Relaxed structures from a DFT study of these cases:
- tetrakis(dimethylamido)hafnium adsorbed on a full inhibitor layer of C6H6 (bound by C6H6 → C6H5* + ½ H2; 2.7 per nm²) on bare W(110)
- the reaction Hf(NMe2)4 → C8H23HfN4* + H* (by C-H scission; Hf(NMe2)4 = tetrakis(dimethylamido)hafnium) at a full inhibitor layer of C6H6 (bound by C6H6 → C6H5* + ½ H2; 2.7 per nm²) on bare W(110)
- the reaction Hf(NMe2)4 → Hf(NMe2)3* + NMe2* (Hf(NMe2)4 = tetrakis(dimethylamido)hafnium) at a full inhibitor layer of C6H6 (bound by C6H6 → C6H5* + ½ H2; 2.7 per nm²) on bare W(110)
- tetrakis(dimethylamido)hafnium adsorbed on a full inhibitor layer of C6H6 (bound by C6H6 → C6H5* + ½ H2; 2.7 per nm²), less one molecule per cell, on bare W(110)
- the reaction Hf(NMe2)4 → C8H23HfN4* + H* (by C-H scission; Hf(NMe2)4 = tetrakis(dimethylamido)hafnium) at a full inhibitor layer of C6H6 (bound by C6H6 → C6H5* + ½ H2; 2.7 per nm²), less one molecule per cell, on bare W(110)

They can include metastable forms and reference structures, such as a clean host or a free molecule. Learned potentials proposed many of the starting structures, and made any amorphous part.

A slab (C32H44HfN4W84), relaxed in r2SCAN+rVV10 with the first 42 atoms held:
165
Lattice="12.9382 0 0 -5.9863 11.47 0 0 0 30" pbc="T T F"
W 3.862 0.273 6
W 11.586 0.819 6
W 6.373 1.365 6
W 1.159 1.912 6
W 8.883 2.458 6
W 3.669 3.004 6
W -1.545 3.55 6
W 6.179 4.096 6
W 0.965 4.643 6
W 8.69 5.189 6
W 3.476 5.735 6
W -1.738 6.281 6
W 5.986 6.827 6
W 0.772 7.374 6
W 8.497 7.92 6
W 3.283 8.466 6
W -1.931 9.012 6
W 5.793 9.558 6
W 0.579 10.104 6
W -4.635 10.651 6
W 3.09 11.197 6
W 0 0 8.235
W 7.724 0.546 8.235
W 2.51 1.092 8.235
W 10.235 1.639 8.235
W 5.021 2.185 8.235
W -0.193 2.731 8.235
W 7.531 3.277 8.235
W 2.317 3.823 8.235
W 10.042 4.37 8.235
W 4.828 4.916 8.235
W -0.386 5.462 8.235
W 7.338 6.008 8.235
W 2.124 6.554 8.235
W -3.09 7.101 8.235
W 4.635 7.647 8.235
W -0.579 8.193 8.235
W 7.145 8.739 8.235
W 1.931 9.285 8.235
W -3.283 9.832 8.235
W 4.441 10.378 8.235
W -0.772 10.924 8.235
W 6.382 1.333 10.446
W 1.194 1.931 10.434
W 6.171 4.064 10.449
W 8.672 5.185 10.446
W 3.862 0.285 10.455
W 11.584 0.807 10.469
W 8.883 2.462 10.489
W 3.685 3.016 10.474
W -1.557 3.529 10.468
W 0.946 4.652 10.46
W 3.451 5.735 10.5
W -1.746 6.282 10.495
W 5.989 6.82 10.482
W 0.783 7.384 10.485
W 8.506 7.919 10.459
W 3.299 8.463 10.479
W -1.929 9.031 10.478
W 5.802 9.548 10.479
W 0.595 10.103 10.48
W -4.632 10.635 10.479
W 3.09 11.182 10.497
W 0.031 0.098 12.621
W 2.471 1.096 12.604
W -0.197 2.731 12.639
W 7.502 3.264 12.622
W -0.451 5.507 12.6
W 7.319 6.001 12.55
W -3.113 7.119 12.59
W -3.274 9.839 12.633
W 7.74 0.598 12.728
W 10.196 1.587 12.741
W 5.067 2.171 12.654
W 4.837 4.925 12.718
W 2.096 6.561 12.66
W 4.625 7.609 12.699
W 1.915 9.279 12.698
W -0.785 10.925 12.682
W 2.227 3.823 12.752
W 9.958 4.422 12.767
W -0.628 8.16 12.787
W 7.205 8.691 12.775
W 4.489 10.327 12.776
C -1.485 2.948 14.29
C 4.289 3.22 14.303
C 6.463 10.421 14.278
C 0.987 10.934 14.351
C 2.925 2.754 14.609
C -1.754 4.348 14.635
C 8.855 3.628 14.705
C 2.343 5.112 14.709
C 5.976 7.814 14.799
C 4.8 8.708 14.785
C 7.58 9.631 14.813
C 1.737 9.764 14.836
C 5.092 10.147 14.814
C -0.41 10.998 14.821
H 2.754 1.693 14.887
C 10.608 1.92 14.898
C 4.722 4.49 14.891
H -0.923 5.03 14.909
C 3.75 5.515 14.93
C -1.117 9.759 14.926
C 9.233 2.209 14.961
C 1.949 3.732 14.969
H 7.83 3.889 14.996
C 9.837 4.685 14.98
H 1.591 5.834 15.022
C -0.411 8.494 15
C 1.034 8.547 15.019
H 5.828 6.776 15.067
C 7.298 8.285 15.091
H -4.436 10.113 15.133
H 5.172 0.436 15.254
H 11.051 1.046 15.348
H -2.14 9.759 15.296
H 2.697 9.916 15.311
H 0.997 3.48 15.414
H 5.666 4.585 15.413
H 9.562 5.624 15.449
H 3.937 8.372 15.359
H 8.536 1.573 15.497
H 3.923 6.415 15.507
H 8.026 7.605 15.522
H -0.894 7.678 15.527
H 1.557 7.712 15.475
H 4.734 10.721 15.669
H 0.641 1.008 15.751
H -3.062 11.385 16.438
H 6.1 2.972 16.746
C 0.517 1.184 16.833
H -0.097 2.08 16.948
H 0.622 6.1 17.08
H -0.055 0.326 17.226
H 5.188 1.559 17.265
H 2.359 6.03 17.429
C 2.584 0.137 17.464
N 1.778 1.334 17.519
C 5.568 2.526 17.6
H 5.383 5.258 17.707
H -3.956 10.726 17.824
C 1.368 5.855 17.857
H 3.48 0.236 18.089
N 4.491 3.365 18.071
H -0.873 4.376 18.103
N 1.234 4.494 18.304
H 6.314 2.343 18.389
Hf 2.546 2.936 18.492
C 4.959 4.656 18.528
H 1.216 6.578 18.674
C -0.083 4.246 18.86
H 4.136 5.243 18.958
H -0.162 3.22 19.238
H 5.734 4.565 19.304
H -0.311 4.92 19.699
H 0.89 0.996 20.222
N 2.505 2.317 20.44
C 1.537 1.401 21.003
H 4.139 3.505 21.024
H 2.028 0.551 21.503
C 3.408 2.816 21.455
H 0.898 1.888 21.756
H 3.969 2.001 21.937
H 2.872 3.355 22.252

A slab (C32H44HfN4W84), relaxed in r2SCAN+rVV10 with the first 42 atoms held:
165
Lattice="12.9382 0 0 -5.9863 11.47 0 0 0 30" pbc="T T F"
W 3.862 0.273 6
W 11.586 0.819 6
W 6.373 1.365 6
W 1.159 1.912 6
W 8.883 2.458 6
W 3.669 3.004 6
W -1.545 3.55 6
W 6.179 4.096 6
W 0.965 4.643 6
W 8.69 5.189 6
W 3.476 5.735 6
W -1.738 6.281 6
W 5.986 6.827 6
W 0.772 7.374 6
W 8.497 7.92 6
W 3.283 8.466 6
W -1.931 9.012 6
W 5.793 9.558 6
W 0.579 10.104 6
W -4.635 10.651 6
W 3.09 11.197 6
W 0 0 8.235
W 7.724 0.546 8.235
W 2.51 1.092 8.235
W 10.235 1.639 8.235
W 5.021 2.185 8.235
W -0.193 2.731 8.235
W 7.531 3.277 8.235
W 2.317 3.823 8.235
W 10.042 4.37 8.235
W 4.828 4.916 8.235
W -0.386 5.462 8.235
W 7.338 6.008 8.235
W 2.124 6.554 8.235
W -3.09 7.101 8.235
W 4.635 7.647 8.235
W -0.579 8.193 8.235
W 7.145 8.739 8.235
W 1.931 9.285 8.235
W -3.283 9.832 8.235
W 4.441 10.378 8.235
W -0.772 10.924 8.235
W 6.383 1.332 10.444
W 1.194 1.931 10.433
W 6.17 4.064 10.449
W 8.671 5.185 10.444
W 3.862 0.285 10.455
W 11.584 0.807 10.469
W 8.883 2.462 10.488
W 3.685 3.017 10.474
W -1.556 3.529 10.467
W 0.947 4.653 10.461
W 3.451 5.735 10.501
W -1.746 6.282 10.495
W 5.989 6.82 10.483
W 0.783 7.384 10.486
W 8.505 7.92 10.458
W 3.299 8.463 10.48
W -1.929 9.031 10.479
W 5.802 9.549 10.479
W 0.595 10.102 10.481
W -4.632 10.635 10.479
W 3.09 11.182 10.498
W 7.318 6.001 12.549
W 0.033 0.099 12.62
W 2.47 1.098 12.603
W -0.195 2.729 12.639
W 7.501 3.263 12.621
W -0.452 5.509 12.603
W -3.113 7.119 12.59
W -3.273 9.839 12.635
W 7.743 0.597 12.725
W 10.198 1.586 12.741
W 5.067 2.168 12.65
W 4.838 4.924 12.723
W 2.094 6.564 12.661
W 4.624 7.608 12.699
W 1.911 9.28 12.703
W -0.785 10.926 12.682
W 2.227 3.825 12.753
W 9.956 4.424 12.757
W -0.629 8.161 12.79
W 7.207 8.69 12.774
W 4.491 10.327 12.777
C -1.477 2.95 14.292
C 4.287 3.209 14.301
C 6.469 10.42 14.275
C 0.994 10.931 14.346
C 2.919 2.751 14.603
C -1.749 4.354 14.614
C 8.86 3.633 14.702
C 2.357 5.11 14.716
C 5.984 7.815 14.796
C 4.806 8.708 14.784
C 7.588 9.631 14.809
C 1.732 9.757 14.842
C 5.098 10.147 14.814
C -0.402 11.013 14.819
H 2.74 1.689 14.868
C 10.615 1.927 14.901
C 4.734 4.473 14.894
H -0.918 5.038 14.885
C 3.766 5.504 14.936
C -1.123 9.783 14.929
C 9.241 2.217 14.965
C 1.948 3.731 14.97
H 7.835 3.894 14.993
C 9.842 4.695 14.964
H 1.612 5.841 15.028
C -0.428 8.51 15.006
C 1.016 8.551 15.036
H 5.836 6.776 15.061
C 7.305 8.286 15.088
H -4.43 10.115 15.132
H 5.199 0.452 15.268
H 11.055 1.046 15.34
H -2.144 9.798 15.307
H 2.695 9.901 15.314
H 1.002 3.482 15.434
H 5.675 4.552 15.425
H 9.572 5.634 15.435
H 3.945 8.371 15.359
H 8.544 1.579 15.5
H 3.942 6.401 15.517
H 8.033 7.606 15.52
H -0.921 7.697 15.529
H 1.528 7.711 15.496
H 4.743 10.719 15.671
H 0.625 0.946 15.862
H 2.975 0.27 16.386
H 0.261 5.835 16.789
C 0.448 0.907 16.95
H -0.359 1.615 17.166
H 3.485 3.736 17.207
H -5.909 11.364 17.176
H -1.537 4.174 17.389
C 2.711 0.306 17.457
N 1.634 1.231 17.715
H 1.795 5.774 17.678
H -3.542 10.747 17.749
C 0.713 5.65 17.78
H 5.055 3.273 17.86
H 3.612 0.59 18.009
C 4.156 3.874 18.067
H 4.457 4.934 18.07
N 0.388 4.337 18.276
C -1.047 4.148 18.374
H 0.343 6.449 18.444
H -1.282 3.182 18.833
Hf 1.614 2.839 18.964
H -1.517 4.925 18.998
N 3.503 3.481 19.299
H 0.771 0.111 20.384
H 5.261 2.997 20.366
C 4.355 3.615 20.455
H 4.686 4.655 20.597
N 0.823 2.175 20.709
C 0.488 0.839 21.145
H 12.347 0.733 21.335
H 0.685 4.184 21.322
H 3.822 3.304 21.355
C 0.443 3.179 21.684
H -0.638 3.158 21.894
H 1.006 0.576 22.079
H 0.966 3.038 22.641

A slab (C32H44HfN4W84), relaxed in r2SCAN+rVV10 with the first 42 atoms held:
165
Lattice="12.9382 0 0 -5.9863 11.47 0 0 0 30" pbc="T T F"
W 3.862 0.273 6
W 11.586 0.819 6
W 6.373 1.365 6
W 1.159 1.912 6
W 8.883 2.458 6
W 3.669 3.004 6
W -1.545 3.55 6
W 6.179 4.096 6
W 0.965 4.643 6
W 8.69 5.189 6
W 3.476 5.735 6
W -1.738 6.281 6
W 5.986 6.827 6
W 0.772 7.374 6
W 8.497 7.92 6
W 3.283 8.466 6
W -1.931 9.012 6
W 5.793 9.558 6
W 0.579 10.104 6
W -4.635 10.651 6
W 3.09 11.197 6
W 0 0 8.235
W 7.724 0.546 8.235
W 2.51 1.092 8.235
W 10.235 1.639 8.235
W 5.021 2.185 8.235
W -0.193 2.731 8.235
W 7.531 3.277 8.235
W 2.317 3.823 8.235
W 10.042 4.37 8.235
W 4.828 4.916 8.235
W -0.386 5.462 8.235
W 7.338 6.008 8.235
W 2.124 6.554 8.235
W -3.09 7.101 8.235
W 4.635 7.647 8.235
W -0.579 8.193 8.235
W 7.145 8.739 8.235
W 1.931 9.285 8.235
W -3.283 9.832 8.235
W 4.441 10.378 8.235
W -0.772 10.924 8.235
W 6.166 4.075 10.445
W 8.664 5.186 10.446
W 3.86 0.287 10.455
W 11.595 0.807 10.473
W 6.392 1.337 10.459
W 1.182 1.941 10.457
W 8.872 2.461 10.467
W 3.68 3.016 10.478
W -1.556 3.525 10.474
W 0.945 4.649 10.462
W 3.45 5.732 10.499
W -1.741 6.292 10.476
W 5.99 6.813 10.479
W 0.787 7.39 10.478
W 8.509 7.92 10.459
W 3.295 8.457 10.468
W -1.925 9.041 10.474
W 5.806 9.545 10.471
W 0.597 10.114 10.493
W -4.632 10.645 10.479
W 3.085 11.174 10.495
W 0.047 0.111 12.637
W 2.456 1.102 12.63
W 10.24 1.555 12.643
W 5.059 2.161 12.622
W -0.419 5.511 12.558
W 7.308 5.981 12.583
W -3.068 7.123 12.59
W -3.282 9.837 12.627
W -0.27 2.796 12.747
W 7.581 3.252 12.675
W 9.996 4.388 12.727
W 4.838 4.911 12.727
W 2.104 6.563 12.664
W 4.616 7.586 12.681
W 7.197 8.692 12.732
W 1.921 9.289 12.702
W 4.504 10.263 12.737
W -0.775 10.926 12.704
W 7.758 0.646 12.829
W 2.194 3.829 12.761
W -0.621 8.166 12.773
H 8.974 5.941 13.684
C 11.123 2.903 14.33
C 4.277 3.171 14.295
C 6.47 10.395 14.276
C 0.963 10.876 14.353
C 2.909 2.698 14.557
C 8.777 3.746 14.73
H 2.731 1.619 14.793
C 10.633 1.603 14.779
C 8.227 2.368 14.808
C 10.236 4.014 14.789
C 2.317 5.047 14.773
C 5.984 7.761 14.795
C 4.816 8.646 14.782
C 7.594 9.588 14.769
C 1.747 9.726 14.836
C 5.097 10.088 14.785
C -0.422 10.932 14.848
C 9.234 1.312 14.86
C 4.703 4.422 14.923
C -1.102 9.68 14.945
C 1.92 3.653 14.963
C 3.726 5.433 15.008
H 5.84 6.716 15.041
C 7.314 8.232 15.02
C -0.379 8.429 14.989
C 1.067 8.492 14.983
H 11.36 0.886 15.123
H 1.565 5.757 15.11
H -4.406 10.054 15.072
H 8.165 4.501 15.223
H 5.154 0.361 15.296
H 8.953 0.386 15.345
H 8.082 7.54 15.344
H 3.945 8.31 15.34
H -2.138 9.658 15.272
H 2.702 9.879 15.322
H 0.975 3.373 15.411
H 5.667 4.509 15.412
H 1.605 7.655 15.42
H 7.358 2.24 15.45
H -2.32 4.752 15.487
H -0.847 7.57 15.454
H 3.91 6.335 15.581
H 4.695 10.675 15.609
H 0.593 0.66 16.097
H -3.011 11.438 16.292
H -2.754 6.575 16.536
H -2.414 8.381 16.875
H 7.548 6.133 16.988
C -3.036 7.507 17.019
C 0.524 0.602 17.193
H 6.011 9.168 17.202
H 12.436 0.331 17.449
C -3.156 11.415 17.382
H 0.724 1.604 17.597
N -4.53 11.1 17.732
H 3.136 0.925 17.774
N 8.845 7.581 17.808
H -2.457 10.67 17.79
C 8.058 6.357 17.934
H 4.934 8.036 18.025
C 5.418 9.02 18.117
H 4.632 9.788 18.109
H 8.699 5.506 18.182
H 7.299 6.474 18.708
Hf -4.772 9.404 18.775
N 6.256 9.107 19.302
H 3.11 0.02 20.319
C 5.526 8.938 20.534
N -3.675 9.561 20.455
H 5.027 7.958 20.577
H 4.746 9.703 20.646
H 8.625 7.598 20.883
C -2.847 10.623 20.98
H -1.799 10.304 21.082
C -3.671 8.383 21.302
H -2.663 7.957 21.405
H 6.2 9.016 21.388
H -3.189 10.943 21.974
H -4.046 8.606 22.311

A slab (C32H44HfN4W84), relaxed in r2SCAN+rVV10 with the first 42 atoms held:
165
Lattice="12.9382 0 0 -5.9863 11.47 0 0 0 30" pbc="T T F"
W 3.862 0.273 6
W 11.586 0.819 6
W 6.373 1.365 6
W 1.159 1.912 6
W 8.883 2.458 6
W 3.669 3.004 6
W -1.545 3.55 6
W 6.179 4.096 6
W 0.965 4.643 6
W 8.69 5.189 6
W 3.476 5.735 6
W -1.738 6.281 6
W 5.986 6.827 6
W 0.772 7.374 6
W 8.497 7.92 6
W 3.283 8.466 6
W -1.931 9.012 6
W 5.793 9.558 6
W 0.579 10.104 6
W -4.635 10.651 6
W 3.09 11.197 6
W 0 0 8.235
W 7.724 0.546 8.235
W 2.51 1.092 8.235
W 10.235 1.639 8.235
W 5.021 2.185 8.235
W -0.193 2.731 8.235
W 7.531 3.277 8.235
W 2.317 3.823 8.235
W 10.042 4.37 8.235
W 4.828 4.916 8.235
W -0.386 5.462 8.235
W 7.338 6.008 8.235
W 2.124 6.554 8.235
W -3.09 7.101 8.235
W 4.635 7.647 8.235
W -0.579 8.193 8.235
W 7.145 8.739 8.235
W 1.931 9.285 8.235
W -3.283 9.832 8.235
W 4.441 10.378 8.235
W -0.772 10.924 8.235
W 6.381 1.331 10.443
W 1.197 1.933 10.431
W 3.863 0.284 10.454
W 11.586 0.808 10.468
W 8.882 2.461 10.479
W 3.69 3.017 10.477
W -1.556 3.53 10.465
W 6.175 4.07 10.453
W 0.952 4.652 10.46
W 8.676 5.186 10.457
W 3.454 5.735 10.502
W -1.74 6.28 10.496
W 5.981 6.822 10.479
W 0.781 7.382 10.485
W 8.5 7.916 10.472
W 3.294 8.462 10.477
W -1.934 9.026 10.482
W 5.803 9.549 10.477
W 0.591 10.101 10.478
W -4.63 10.638 10.474
W 3.089 11.182 10.492
W 0.033 0.108 12.619
W 2.476 1.097 12.604
W -0.176 2.73 12.633
W 7.513 3.253 12.613
W -0.448 5.505 12.598
W 7.331 5.974 12.579
W -3.127 7.128 12.626
W -3.291 9.841 12.636
W 7.742 0.59 12.716
W 10.201 1.582 12.739
W 5.071 2.168 12.651
W 4.851 4.931 12.739
W 2.092 6.563 12.657
W 4.623 7.606 12.694
W 1.914 9.275 12.697
W -0.787 10.919 12.681
W 2.227 3.831 12.761
W 10.007 4.37 12.758
W -0.642 8.16 12.79
W 7.164 8.735 12.755
W 4.473 10.328 12.752
H 8.563 6.5 13.857
C -1.421 2.886 14.309
C 4.298 3.194 14.314
C 6.406 10.481 14.29
C 0.991 10.934 14.341
C 2.929 2.73 14.591
C 8.904 3.493 14.712
C -1.725 4.274 14.663
C 2.352 5.087 14.747
H 2.746 1.658 14.829
C 5.947 7.855 14.793
C 4.763 8.728 14.779
C 7.526 9.698 14.817
C 1.742 9.771 14.838
C 5.032 10.172 14.799
C -0.408 11.005 14.807
C 10.69 1.836 14.892
C 9.302 2.082 14.948
C 4.731 4.451 14.925
H -0.918 4.973 14.948
C -1.113 9.756 14.885
C 1.952 3.701 14.974
H 7.861 3.738 14.964
C 9.857 4.552 14.996
C 3.762 5.478 14.972
H 5.822 6.808 15.043
C -0.398 8.493 14.994
C 1.045 8.555 15.029
H 1.605 5.812 15.07
C 7.256 8.353 15.077
H -4.482 10.173 15.122
H -2.147 9.751 15.225
H 5.188 0.429 15.28
H 11.162 0.959 15.299
H 3.896 8.378 15.336
H 2.702 9.929 15.307
H 0.998 3.433 15.408
H 5.686 4.543 15.429
H 9.529 5.514 15.366
H 8.024 7.677 15.43
H 8.612 1.424 15.465
H 3.941 6.38 15.545
H -0.879 7.67 15.508
H 1.571 7.722 15.487
H 4.609 10.759 15.613
H 0.55 0.758 16.081
H 2.958 0.036 16.349
H -2.574 6.762 16.835
H 7.698 6.186 17.035
H -2.427 8.618 16.999
C 0.465 0.715 17.176
C -2.988 7.708 17.171
H 5.952 9.295 17.212
C 2.771 0.067 17.432
H 12.373 0.445 17.419
H 0.654 1.725 17.567
H 3.053 1.069 17.785
N -4.598 11.226 17.75
N 8.832 7.75 17.879
H -2.527 10.822 17.904
C 8.113 6.486 18.007
H 4.886 8.136 18.005
C 5.349 9.127 18.117
H 4.548 9.88 18.108
H 8.782 5.688 18.347
H 7.287 6.589 18.711
Hf -4.852 9.55 18.821
N 6.171 9.215 19.312
H 2.963 0.213 20.396
C 5.429 9.015 20.533
N -3.781 9.737 20.516
H 4.942 8.029 20.552
H 4.638 9.768 20.65
H 8.552 7.762 20.934
C -2.98 10.813 21.052
H -1.927 10.518 21.163
C -3.764 8.559 21.361
H 6.092 9.086 21.397
H -2.749 8.151 21.476
H -3.338 11.121 22.045
H -4.156 8.772 22.366

A slab (C32H44HfN4W84, net moment 0.7 μB), relaxed in r2SCAN+rVV10 with the first 42 atoms held:
165
Lattice="12.9382 0 0 -5.9863 11.47 0 0 0 30" pbc="T T F"
W 3.862 0.273 6
W 11.586 0.819 6
W 6.373 1.365 6
W 1.159 1.912 6
W 8.883 2.458 6
W 3.669 3.004 6
W -1.545 3.55 6
W 6.179 4.096 6
W 0.965 4.643 6
W 8.69 5.189 6
W 3.476 5.735 6
W -1.738 6.281 6
W 5.986 6.827 6
W 0.772 7.374 6
W 8.497 7.92 6
W 3.283 8.466 6
W -1.931 9.012 6
W 5.793 9.558 6
W 0.579 10.104 6
W -4.635 10.651 6
W 3.09 11.197 6
W 0 0 8.235
W 7.724 0.546 8.235
W 2.51 1.092 8.235
W 10.235 1.639 8.235
W 5.021 2.185 8.235
W -0.193 2.731 8.235
W 7.531 3.277 8.235
W 2.317 3.823 8.235
W 10.042 4.37 8.235
W 4.828 4.916 8.235
W -0.386 5.462 8.235
W 7.338 6.008 8.235
W 2.124 6.554 8.235
W -3.09 7.101 8.235
W 4.635 7.647 8.235
W -0.579 8.193 8.235
W 7.145 8.739 8.235
W 1.931 9.285 8.235
W -3.283 9.832 8.235
W 4.441 10.378 8.235
W -0.772 10.924 8.235
W 6.383 1.332 10.444
W 1.196 1.933 10.431
W 3.862 0.285 10.453
W 11.585 0.808 10.468
W 8.882 2.461 10.48
W 3.689 3.019 10.477
W -1.557 3.53 10.465
W 6.175 4.07 10.454
W 0.951 4.652 10.46
W 8.675 5.186 10.457
W 3.454 5.735 10.503
W -1.74 6.281 10.495
W 5.98 6.822 10.479
W 0.782 7.382 10.485
W 8.501 7.916 10.473
W 3.295 8.462 10.477
W -1.933 9.026 10.479
W 5.803 9.548 10.477
W 0.592 10.102 10.478
W -4.63 10.638 10.473
W 3.089 11.182 10.492
W 0.031 0.107 12.617
W 2.476 1.098 12.602
W -0.178 2.73 12.631
W 7.514 3.252 12.616
W -0.448 5.506 12.597
W 7.331 5.975 12.58
W -3.126 7.128 12.621
W -3.291 9.842 12.635
W 7.738 0.59 12.722
W 10.199 1.583 12.738
W 5.07 2.17 12.652
W 4.852 4.931 12.74
W 2.094 6.563 12.658
W 4.624 7.605 12.696
W 1.91 9.276 12.699
W -0.79 10.92 12.678
W 2.227 3.832 12.762
W 10.007 4.371 12.757
W -0.643 8.16 12.787
W 7.165 8.736 12.759
W 4.471 10.328 12.751
H 8.562 6.504 13.852
C -1.423 2.885 14.305
C 4.3 3.196 14.313
C 6.401 10.482 14.288
C 0.979 10.932 14.346
C 2.931 2.728 14.59
C 8.905 3.505 14.714
C -1.723 4.274 14.662
C 2.351 5.085 14.749
H 2.749 1.657 14.831
C 5.949 7.858 14.799
C 4.762 8.729 14.78
C 7.52 9.704 14.823
C 1.73 9.767 14.839
C 5.028 10.173 14.799
C -0.42 10.999 14.81
C 10.684 1.838 14.89
C 9.298 2.091 14.948
C 4.732 4.453 14.924
C -1.123 9.751 14.894
C 1.954 3.698 14.974
H 7.864 3.752 14.972
C 9.862 4.56 14.998
H -0.913 4.969 14.95
C 3.761 5.478 14.972
C -0.41 8.489 14.994
C 1.034 8.549 15.027
H 1.604 5.808 15.074
H 5.825 6.812 15.053
C 7.255 8.36 15.091
H -4.492 10.184 15.132
H -2.156 9.739 15.239
H 5.169 0.428 15.269
H 11.155 0.963 15.304
H 3.895 8.378 15.336
H 2.69 9.923 15.31
H 1.002 3.429 15.411
H 5.683 4.543 15.435
H 9.545 5.518 15.388
H 8.606 1.436 15.466
H 3.94 6.38 15.547
H -0.897 7.667 15.503
H 1.559 7.715 15.483
H 8.02 7.694 15.47
H 4.607 10.758 15.615
H 0.552 0.763 16.109
H 2.955 0.037 16.359
H -2.55 6.734 16.978
H 7.686 6.188 17.089
H -2.386 8.588 17.131
C 0.472 0.714 17.205
H 5.937 9.298 17.238
C -2.969 7.689 17.279
C 2.774 0.064 17.444
H 12.38 0.446 17.451
H 0.664 1.723 17.598
H 3.059 1.066 17.797
N -4.591 11.22 17.77
H -2.52 10.818 17.908
N 8.812 7.753 17.959
H 4.869 8.14 18.036
C 8.087 6.495 18.065
C 5.335 9.132 18.144
H 4.534 9.885 18.133
H 8.743 5.693 18.422
H 7.247 6.598 18.755
Hf -4.859 9.546 18.858
N 6.156 9.224 19.337
H 2.926 0.235 20.421
H 4.93 8.037 20.58
C 5.414 9.025 20.557
N -3.812 9.758 20.567
H 4.62 9.776 20.672
H 8.551 7.777 20.991
C -3.009 10.841 21.085
H -1.953 10.549 21.188
C -3.773 8.582 21.415
H 6.076 9.102 21.421
H -2.753 8.188 21.524
H -3.356 11.158 22.079
H -4.161 8.792 22.422

A slab (C26H39HfN4W84), relaxed in r2SCAN+rVV10 with the first 42 atoms held:
154
Lattice="12.9382 0 0 -5.9863 11.47 0 0 0 27.5" pbc="T T F"
W 3.862 0.273 6
W 11.586 0.819 6
W 6.373 1.365 6
W 1.159 1.912 6
W 8.883 2.458 6
W 3.669 3.004 6
W -1.545 3.55 6
W 6.179 4.096 6
W 0.965 4.643 6
W 8.69 5.189 6
W 3.476 5.735 6
W -1.738 6.281 6
W 5.986 6.827 6
W 0.772 7.374 6
W 8.497 7.92 6
W 3.283 8.466 6
W -1.931 9.012 6
W 5.793 9.558 6
W 0.579 10.104 6
W -4.635 10.651 6
W 3.09 11.197 6
W 0 0 8.235
W 7.724 0.546 8.235
W 2.51 1.092 8.235
W 10.235 1.639 8.235
W 5.021 2.185 8.235
W -0.193 2.731 8.235
W 7.531 3.277 8.235
W 2.317 3.823 8.235
W 10.042 4.37 8.235
W 4.828 4.916 8.235
W -0.386 5.462 8.235
W 7.338 6.008 8.235
W 2.124 6.554 8.235
W -3.09 7.101 8.235
W 4.635 7.647 8.235
W -0.579 8.193 8.235
W 7.145 8.739 8.235
W 1.931 9.285 8.235
W -3.283 9.832 8.235
W 4.441 10.378 8.235
W -0.772 10.924 8.235
W 6.389 1.334 10.441
W 3.861 0.282 10.463
W 11.601 0.823 10.451
W 1.195 1.92 10.451
W 8.884 2.473 10.49
W 3.686 3.011 10.478
W -1.555 3.531 10.474
W 6.173 4.077 10.466
W 0.951 4.644 10.465
W 8.675 5.193 10.452
W 3.452 5.721 10.505
W -1.74 6.277 10.492
W 5.985 6.834 10.492
W 0.78 7.376 10.488
W 8.504 7.932 10.471
W 3.286 8.451 10.45
W -1.931 9.024 10.475
W 5.8 9.556 10.471
W 0.59 10.1 10.476
W -4.637 10.63 10.49
W 3.094 11.194 10.485
W 2.471 1.067 12.605
W 5.074 2.162 12.641
W -0.184 2.693 12.64
W 7.509 3.273 12.626
W -0.436 5.485 12.605
W 7.316 6.039 12.572
W -3.119 7.144 12.616
W 4.604 7.652 12.595
W 4.455 10.39 12.588
W 6.934 11.45 12.607
W 7.745 0.605 12.724
W 10.211 1.594 12.745
W 4.84 4.93 12.746
W 2.102 6.547 12.661
W 1.949 9.269 12.683
W -3.3 9.808 12.656
W -0.781 10.911 12.686
W 2.235 3.82 12.774
W 9.97 4.438 12.766
W -0.624 8.163 12.782
W 7.147 8.778 12.841
C -1.448 2.838 14.321
C 4.303 3.168 14.306
C 1.05 10.928 14.351
C 2.936 2.716 14.601
C -1.703 4.255 14.628
C 8.881 3.605 14.716
H 6.697 6.21 14.703
H 4.578 7.928 14.651
H 2.782 1.649 14.845
C 2.397 5.079 14.769
C 1.831 9.78 14.84
C -0.353 10.964 14.814
C 10.596 1.846 14.92
C 4.757 4.401 14.943
H -0.864 4.915 14.922
C -1.036 9.709 14.917
C 9.223 2.175 14.951
C 1.972 3.699 14.984
H 7.869 3.887 15.027
C 9.899 4.624 14.985
C 3.807 5.427 15.04
N 6.7 8.325 15.044
C -0.289 8.467 14.976
C 1.158 8.545 15.009
H 1.659 5.811 15.095
H 5.229 0.386 15.28
H 10.975 0.916 15.327
H 8.234 6.926 15.313
C 5.28 8.463 15.341
H 4.989 9.52 15.312
H -2.063 9.684 15.28
H 2.806 9.937 15.288
H 1.016 3.46 15.429
H 5.718 4.459 15.436
C 7.149 6.976 15.393
H -0.753 7.609 15.449
H 8.5 1.549 15.463
H 9.67 5.563 15.472
H 1.698 7.716 15.454
H 1.54 0.161 15.64
H 0.352 1.441 15.551
H 4.005 6.31 15.631
C 0.886 0.8 16.266
H 5.028 8.029 16.317
H 6.823 6.673 16.402
Hf 7.531 9.572 16.72
H 1.543 1.427 16.887
H -3.436 7.28 17.024
H -1.859 8.084 17.02
N 6.947 11.46 17.068
N -3.502 9.366 17.36
H 11.537 1.514 17.493
C -2.849 8.077 17.49
H -1.708 10.477 17.509
H 4.724 9.684 17.847
H -3.184 11.377 17.899
C 12.171 0.78 18.006
C -2.698 10.405 17.98
N 6.536 8.664 18.238
H -2.704 7.808 18.547
H 11.535 0.146 18.622
H 4.524 8.081 18.57
C 5.156 8.982 18.563
H -0.097 1.338 18.676
H 8.11 7.491 18.997
H -2.542 10.193 19.048
C 7.082 7.761 19.231
H 6.494 6.832 19.288
H 5.081 9.436 19.561
H 7.071 8.212 20.234
